Relaxed point defects in Cs3GdO3 (P-1)

Each is one defect in a periodic cell, named by the atoms that it adds and removes. Nearby atoms may have rearranged, and its site needn't be the most stable one. Unless it was free, the lattice is the bulk crystal's, which may come from another functional.

One interstitial O atom (Cs6Gd2O7), relaxed in r2SCAN with the lattice free:
15
Lattice="7.0818 0.1335 -0.0141 3.2535 7.0105 0.0429 -3.2072 -5.2675 7.9163" pbc="T T T"
Cs 6.033 5.324 0.47
Cs 0.864 1.651 1.226
O 3.425 4.184 1.236
O 5.234 0.218 1.757
Gd 9.191 5.343 2.552
O 7.576 3.947 3.272
Cs 4.766 2.577 3.438
Cs 2.459 -0.699 4.456
O -0.347 -2.003 4.589
Gd -1.922 -3.422 5.271
O 2.836 1.88 5.945
O 1.43 1.426 6.183
O 3.989 -2.177 6.634
Cs 6.108 0.197 6.631
Cs 1.277 -3.235 7.469
